Relaxed surfaces of NbCr2O6 (P42/mnm)

Miller indices refer to the conventional cell with roughly a = 4.6 Å, c = 8.9 Å. A slab's termination, or an adsorbate's site, needn't be the most stable one. Unless it was free, the lattice is the bulk crystal's, which may come from another functional.

A (110) slab (16 Cr, 8 Nb and 48 O atoms, net moment 40 μB), relaxed in r2SCAN with the first 30 atoms held:
72
Lattice="6.4618 0 0 0 8.9026 0 0 0 27.0594" pbc="T T F"
Nb 0 0 11.914
O 1.293 1.49 11.914
Cr 3.231 1.48 11.914
O 5.168 1.49 11.914
Cr 0 2.971 11.914
O 1.232 4.451 11.914
Nb 3.231 4.451 11.914
O 5.23 4.451 11.914
Cr 0 5.931 11.914
O 1.293 7.412 11.914
Cr 3.231 7.423 11.914
O 5.168 7.412 11.914
O 3.231 0 13.146
O 3.231 2.961 13.208
O 3.231 5.942 13.208
O 0 0 13.913
O 0 2.961 13.852
O 0 5.942 13.852
Nb 3.231 0 15.145
Cr 0 1.48 15.145
O 1.938 1.49 15.145
O 4.524 1.49 15.145
Cr 3.231 2.971 15.145
Nb 0 4.451 15.145
O 1.999 4.451 15.145
O 4.463 4.451 15.145
Cr 3.231 5.931 15.145
Cr 0 7.423 15.145
O 1.938 7.412 15.145
O 4.524 7.412 15.145
O 0 2.922 7.411
O 0 5.98 7.411
O 0 0 7.613
O 1.982 1.47 8.496
O 4.48 1.47 8.496
Nb 0 4.451 8.454
O 1.982 7.433 8.496
O 4.48 7.433 8.496
Cr 0 1.481 8.602
O 2.02 4.451 8.588
O 4.442 4.451 8.588
Cr 0 7.421 8.602
Nb 3.231 0 8.824
Cr 3.231 2.977 8.767
Cr 3.231 5.926 8.767
O 0 0 9.944
O 0 2.894 9.95
O 0 6.009 9.95
O 3.231 2.952 10.608
O 3.231 5.95 10.608
O 3.231 0 10.654
O 0 0 16.406
O 0 2.952 16.452
O 0 5.95 16.452
O 3.231 0 17.115
O 3.231 2.894 17.109
O 3.231 6.009 17.109
Nb 0 0 18.236
Cr 0 2.977 18.292
Cr 0 5.926 18.292
Cr 3.231 1.481 18.458
O 1.211 4.451 18.471
O 5.251 4.451 18.471
Cr 3.231 7.421 18.458
O 1.249 1.47 18.564
O 5.213 1.47 18.564
Nb 3.231 4.451 18.605
O 1.249 7.433 18.564
O 5.213 7.433 18.564
O 3.231 0 19.447
O 3.231 2.922 19.648
O 3.231 5.98 19.648

A (100) slab (12 Cr, 6 Nb and 36 O atoms, net moment 30 μB), relaxed in r2SCAN with the first 22 atoms held:
54
Lattice="4.5692 0 0 0 8.9026 0 0 0 28.032" pbc="T T F"
O 3.199 2.961 11.504
O 3.199 5.942 11.504
O 0.915 1.49 11.959
O 0.871 4.451 12.002
O 0.915 7.412 11.959
Nb 0 0 12.874
Cr 0 2.971 12.874
Cr 0 5.931 12.874
O 3.698 4.451 13.745
O 3.655 1.49 13.788
O 3.655 7.412 13.788
O 1.37 2.961 14.244
O 1.37 5.942 14.244
O 1.413 0 14.287
Cr 2.285 1.48 15.158
Nb 2.285 4.451 15.158
Cr 2.285 7.423 15.158
O 3.156 0 16.03
O 3.199 2.961 16.073
O 3.199 5.942 16.073
O 0.915 1.49 16.528
O 0.915 7.412 16.528
O 0.694 1.525 7.315
O 0.327 4.451 7.347
O 0.694 7.378 7.315
Nb 0.187 0 8.225
Cr 0.044 2.991 8.397
Cr 0.044 5.912 8.397
O 3.525 1.564 9.023
O 3.525 7.339 9.023
O 3.639 4.451 9.267
O 1.377 0 9.65
O 1.312 2.984 9.652
O 1.312 5.918 9.652
Cr 2.293 1.489 10.542
Cr 2.293 7.414 10.542
Nb 2.34 4.451 10.708
O 3.185 0 11.38
O 0.9 4.451 16.652
Nb 0.055 0 17.324
Cr 0.009 2.963 17.49
Cr 0.009 5.94 17.49
O 3.597 1.467 18.38
O 3.662 4.451 18.382
O 3.597 7.435 18.38
O 1.354 0 18.765
O 1.241 2.887 19.009
O 1.241 6.015 19.009
Cr 2.329 1.461 19.635
Cr 2.329 7.442 19.635
Nb 2.471 4.451 19.807
O 2.612 0 20.685
O 2.978 2.927 20.717
O 2.978 5.976 20.717

A (101) slab (12 Cr, 6 Nb and 36 O atoms, net moment 30 μB), relaxed in r2SCAN with the first 18 atoms held:
54
Lattice="4.5692 0 0 0 10.0067 0 0 0 25.8983" pbc="T T F"
O 0.915 4.926 11.455
O 1.37 9.929 11.455
Cr 0 3.19 11.592
Cr 2.285 8.194 11.592
O 3.698 1.476 11.692
O 3.156 6.479 11.692
O 1.37 2.574 12.816
O 0.915 7.577 12.816
Nb 2.285 0.831 12.949
Nb 0 5.834 12.949
O 3.655 4.091 13.082
O 3.199 9.094 13.082
O 0.871 0.185 14.207
O 1.413 5.189 14.207
Cr 2.285 3.474 14.306
Cr 0 8.478 14.306
O 3.199 1.739 14.443
O 3.655 6.742 14.443
O 1.819 1.779 7.299
O 3.46 3.96 7.348
O 0.466 6.782 7.299
O 3.393 8.963 7.348
Cr 2.467 0.229 7.941
Cr 4.387 5.233 7.941
Nb 2.236 2.951 8.769
O 1.275 4.671 8.792
Nb 0.048 7.954 8.769
O 1.01 9.675 8.792
O 3.395 1.313 9.032
O 3.459 6.316 9.032
O 0.968 2.287 10.075
O 1.316 7.29 10.075
O 3.277 3.838 10.216
O 3.577 8.841 10.216
Cr 0.037 0.557 10.3
Cr 2.248 5.561 10.3
Cr 4.532 1.104 15.599
Cr 2.322 6.107 15.599
O 0.992 2.827 15.682
O 1.293 7.83 15.682
O 3.253 4.378 15.824
O 3.601 9.382 15.824
O 1.174 0.348 16.866
O 1.11 5.352 16.866
O 3.56 1.993 17.106
Nb 4.521 3.714 17.129
O 3.294 6.997 17.106
Nb 2.333 8.717 17.129
Cr 2.102 1.432 17.958
Cr 0.183 6.435 17.958
O 1.176 2.705 18.55
O 1.109 7.708 18.55
O 4.104 4.886 18.6
O 2.75 9.889 18.6

A (211) slab (24 Cr, 12 Nb and 72 O atoms, net moment 60 μB), relaxed in r2SCAN with the first 46 atoms held:
108
Lattice="10.0067 0 0 4.1727 9.3261 0 0 0 27.7966" pbc="T T F"
O 5.649 5.146 11.527
Cr 7.647 2.175 11.576
Cr 4.73 6.838 11.576
O 13.836 8.585 11.643
O 3.26 3.69 11.773
O 8.833 8.808 12.04
Cr 10.28 0.997 12.238
O 8.263 3.913 12.17
Cr 7.363 5.66 12.238
O 6.444 7.352 12.286
O 5.912 2.503 12.44
O 10.915 2.727 12.837
O 11.448 7.617 12.759
Nb 10.007 4.477 12.902
Nb 7.09 9.14 12.902
O 8.566 1.337 13.046
O 9.098 6.228 12.968
O 4.095 6.451 13.365
O 3.562 1.603 13.519
Cr 2.644 3.294 13.567
O 11.75 5.041 13.634
Cr 9.733 7.957 13.567
O 1.174 0.146 13.765
O 6.747 5.265 14.032
O 6.177 0.369 14.162
Cr 5.277 2.116 14.229
Cr 12.366 6.779 14.229
O 4.358 3.808 14.278
O 7.998 8.286 14.432
O 9.361 4.074 14.751
O 13.001 8.509 14.829
Nb 7.92 0.933 14.894
Nb 5.003 5.597 14.894
O 7.012 2.684 14.959
O 10.652 7.12 15.038
O 2.009 2.907 15.356
O 5.649 7.385 15.51
O 9.664 1.498 15.626
Cr 7.647 4.414 15.559
Cr 4.73 9.077 15.559
O 3.26 5.929 15.757
O 4.66 1.721 16.023
Cr 10.28 3.236 16.221
O 8.263 6.152 16.154
Cr 7.363 7.899 16.221
O 2.272 0.264 16.27
O 5.812 7.503 7.396
O 8.477 2.138 7.806
O 6.822 4.981 7.941
O 8.992 6.64 8.005
Cr 7.556 3.553 8.517
Cr 4.717 8.127 8.522
O 1.026 0.529 8.642
Nb 7.348 6.822 8.687
O 13.119 8.049 8.687
O 11.525 5.384 8.762
Nb 9.99 2.21 8.998
O 9.26 4.041 9.022
O 7.782 8.731 9.298
O 1.776 2.834 9.358
O 4.036 4.246 9.446
Cr 2.691 1.058 9.64
Cr 9.865 5.795 9.582
O 5.45 7.249 9.825
O 6.772 3.019 9.979
Cr 2.386 4.648 9.999
O 10.434 7.532 10.098
O 4.425 1.593 10.179
O 8.003 6.067 10.332
Cr 9.431 9.192 10.31
O 9.372 1.782 10.664
O 7.073 0.439 10.814
O 2.999 6.305 10.774
Nb 4.911 3.424 10.967
Nb 12.091 8 11.033
O 10.751 4.879 11.058
O 2.026 0.666 11.331
O 5.894 4.744 16.466
O 7.176 0.532 16.738
Nb 3.01 1.986 16.83
Nb 10.009 6.737 16.764
O 10.854 4.972 16.982
O 9.094 8.432 17.023
O 8.555 3.628 17.132
Cr 2.662 5.545 17.486
O 4.09 8.67 17.465
O 3.495 3.818 17.618
O 11.666 7.205 17.699
Cr 5.534 0.763 17.797
O 1.148 2.392 17.817
O 6.643 7.488 17.972
Cr 5.229 4.353 18.157
Cr 12.235 8.942 18.214
O 3.884 1.164 18.35
O 6.144 2.577 18.439
O 4.311 6.006 18.499
O 8.667 1.37 18.774
Nb 7.937 3.201 18.798
O 6.402 0.026 19.034
O 8.981 6.688 19.11
Nb 4.745 7.915 19.109
O 6.895 4.881 19.155
Cr 10.371 1.857 19.279
Cr 7.376 6.61 19.275
O 13.108 8.097 19.791
O 1.099 0.429 19.855
O 9.45 3.273 19.991
O 6.281 7.234 20.401
